Relaxed surfaces of Cu2HgSnSe4 (I-42m)

Miller indices refer to the conventional cell with roughly a = 5.8 Å, c = 11.4 Å. A slab's termination, or an adsorbate's site, needn't be the most stable one. Unless it was free, the lattice is the bulk crystal's, which may come from another functional.

A (001) slab (4 Cu, 2 Hg, 8 Se and 2 Sn atoms), relaxed in r2SCAN+rVV10:
16
Lattice="5.8347 0 0 0 5.8347 0 0 0 25.6958" pbc="T T F"
Se 1.657 1.407 8.345
Cu 0 2.917 8.332
Se 4.177 4.428 8.345
Hg 0 0 9.941
Sn 2.917 2.917 10.009
Se 4.346 1.491 11.616
Se 1.488 4.343 11.616
Cu 2.917 0 12.848
Cu 0 2.917 12.848
Se 1.429 1.426 14.08
Se 4.406 4.409 14.08
Sn 0 0 15.687
Hg 2.917 2.917 15.755
Cu 2.917 0 17.364
Se 4.575 1.511 17.35
Se 1.26 4.324 17.35

A (001) slab with Cu2Hg2Se4 beyond the crystal's formula (10 Cu, 6 Hg, 20 Se and 4 Sn atoms), relaxed in r2SCAN+rVV10:
40
Lattice="5.8347 0 0 0 11.6694 0 0 0 31.4037" pbc="T T F"
Hg 0.002 0.005 8.432
Se 1.786 1.697 8.657
Se 4.053 9.982 8.653
Cu 2.918 0.004 9.9
Cu 0.459 2.438 10.448
Cu 5.38 9.23 10.44
Se 1.431 4.484 11.11
Se 4.399 7.188 11.103
Se 1.46 10.254 11.348
Se 4.38 1.415 11.356
Sn 5.833 5.842 12.75
Hg 2.786 3.065 12.835
Hg 3.041 8.599 12.83
Sn 5.833 11.661 12.931
Se 4.427 4.442 14.432
Se 1.384 7.261 14.439
Se 1.453 1.425 14.501
Se 4.395 10.209 14.507
Cu 0.003 2.942 15.669
Cu 2.911 5.86 15.654
Cu 5.828 8.727 15.749
Cu 2.921 11.645 15.734
Se 4.371 1.492 16.903
Se 1.478 4.378 16.896
Se 4.302 7.326 16.965
Se 1.51 10.145 16.972
Sn 2.916 2.926 18.473
Hg 0.124 5.988 18.574
Hg 5.703 11.522 18.569
Sn 2.916 8.745 18.654
Se 1.462 1.502 20.047
Se 4.377 4.333 20.055
Se 1.481 7.399 20.3
Se 4.349 10.103 20.293
Cu 3.377 0.479 20.956
Cu 2.463 5.356 20.964
Cu 0.001 2.913 21.504
Se 4.703 1.22 22.746
Se 1.135 4.605 22.751
Hg 2.919 2.913 22.972

A (001) slab with Hg2 beyond the crystal's formula (4 Cu, 4 Hg, 8 Se and 2 Sn atoms), relaxed in r2SCAN+rVV10:
18
Lattice="5.8347 0 0 0 5.8347 0 0 0 31.4037" pbc="T T F"
Hg 0 0 8.193
Cu 2.917 0 11.135
Se 1.268 1.521 11.198
Se 4.567 4.314 11.198
Hg 2.917 2.917 12.8
Sn 0 0 12.855
Se 4.408 1.421 14.469
Se 1.426 4.414 14.469
Cu 2.917 0 15.704
Cu 0 2.917 15.699
Se 1.491 1.497 16.934
Se 4.344 4.338 16.934
Sn 2.917 2.917 18.549
Hg 0 0 18.603
Se 4.185 1.397 20.206
Se 1.65 4.438 20.206
Cu 0 2.917 20.269
Hg 2.917 2.917 23.211

A (001) slab with HgSe4Sn beyond the crystal's formula (6 Cu, 4 Hg, 16 Se and 4 Sn atoms), relaxed in r2SCAN+rVV10:
30
Lattice="5.8347 0 0 0 11.6694 0 0 0 25.6958" pbc="T T F"
Se 4.415 1.674 8.404
Se 1.555 4.287 8.372
Se 4.305 7.405 8.381
Se 1.421 9.991 8.415
Cu 2.92 11.665 8.425
Hg 5.829 5.823 9.717
Hg 5.824 11.664 9.906
Sn 2.894 2.993 10.013
Sn 2.938 8.669 10.022
Se 1.489 1.494 11.615
Se 4.38 4.386 11.611
Se 1.455 7.276 11.622
Se 4.34 10.173 11.632
Cu 2.912 5.824 12.844
Cu 0.009 8.739 12.841
Cu 2.926 0.013 12.855
Cu 5.829 2.928 12.851
Se 4.373 1.476 14.074
Se 1.463 4.366 14.085
Se 4.406 7.258 14.081
Se 1.422 10.249 14.064
Sn 0.021 0.083 15.674
Sn 5.812 5.759 15.683
Hg 2.907 8.758 15.79
Hg 2.912 2.929 15.979
Se 1.388 1.347 17.314
Se 4.472 4.465 17.324
Se 1.497 7.078 17.292
Cu 0.003 8.756 17.27
Se 4.338 10.431 17.28
